Relaxed point defects in Y2AgSi3 (P6/mmm)

Each is one defect in a periodic cell, named by the atoms that it adds and removes. Nearby atoms may have rearranged, and its site needn't be the most stable one. Unless it was free, the lattice is the bulk crystal's, which may come from another functional.

One Y vacancy (Ag12Si36Y23), relaxed in r2SCAN:
71
Lattice="8.1941 0 -8.219 -4.097 7.0963 -8.219 4.097 7.0963 8.219" pbc="T T T"
Y -0.009 7.096 -12.286
Y 4.097 7.096 -12.328
Si 4.107 4.781 -10.29
Si 6.117 5.935 -10.296
Si 6.117 8.258 -10.296
Si 4.107 9.411 -10.29
Si 2.101 5.941 -10.219
Si 2.101 8.252 -10.219
Y 2.081 3.529 -8.215
Y 6.146 3.548 -8.219
Y 4.127 7.096 -8.218
Y 6.146 10.644 -8.219
Y 2.081 10.664 -8.215
Ag 8.193 4.724 -6.164
Ag 0.005 4.762 -6.215
Si 4.108 4.775 -6.152
Si -2.101 5.941 -6.219
Si 2.108 5.939 -6.207
Si -2.101 8.252 -6.219
Si 2.108 8.253 -6.207
Ag 0.005 9.43 -6.215
Si 4.108 9.417 -6.152
Ag 8.193 9.468 -6.164
Si 6.174 1.161 -6.142
Si 8.184 2.315 -6.148
Ag 4.094 2.364 -6.142
Si 6.115 5.933 -6.147
Si 6.115 8.26 -6.147
Ag 4.094 11.828 -6.142
Si 8.184 11.877 -6.148
Si 6.174 13.031 -6.142
Y 0.009 7.096 -4.152
Y 2.049 3.548 -4.109
Y 6.137 3.532 -4.082
Y -2.04 3.564 -4.137
Y 4.096 7.096 -4.098
Y 8.194 7.096 -4.109
Y -2.04 10.628 -4.137
Y 2.049 10.644 -4.109
Y 6.137 10.661 -4.082
Si -0.011 2.321 -2.067
Ag 0.003 4.732 -2.077
Ag 8.196 4.724 -2.055
Si 4.098 4.758 -2.05
Si 2.09 5.934 -2.06
Si 10.273 5.933 -2.072
Si 2.09 8.258 -2.06
Si 10.273 8.26 -2.072
Si 4.098 9.435 -2.05
Ag 0.003 9.461 -2.077
Ag 8.196 9.468 -2.055
Si -0.011 11.872 -2.067
Si 1.989 1.157 -2.012
Ag 4.092 2.334 -2.004
Si 6.109 5.933 -2.046
Si 6.109 8.26 -2.046
Ag 4.092 11.859 -2.004
Si 1.989 13.036 -2.012
Y 2.016 3.567 -0.004
Y 0.002 7.096 -0.002
Y 4.097 7.096 0
Y 8.192 7.096 0.002
Y 12.261 7.096 -0.001
Y 2.016 10.625 -0.004
Si 2.085 5.933 2.046
Si 2.085 8.26 2.046
Si 4.096 4.758 2.05
Si 6.104 5.934 2.06
Si 6.104 8.258 2.06
Si 4.096 9.435 2.05
Y 4.098 7.096 4.098
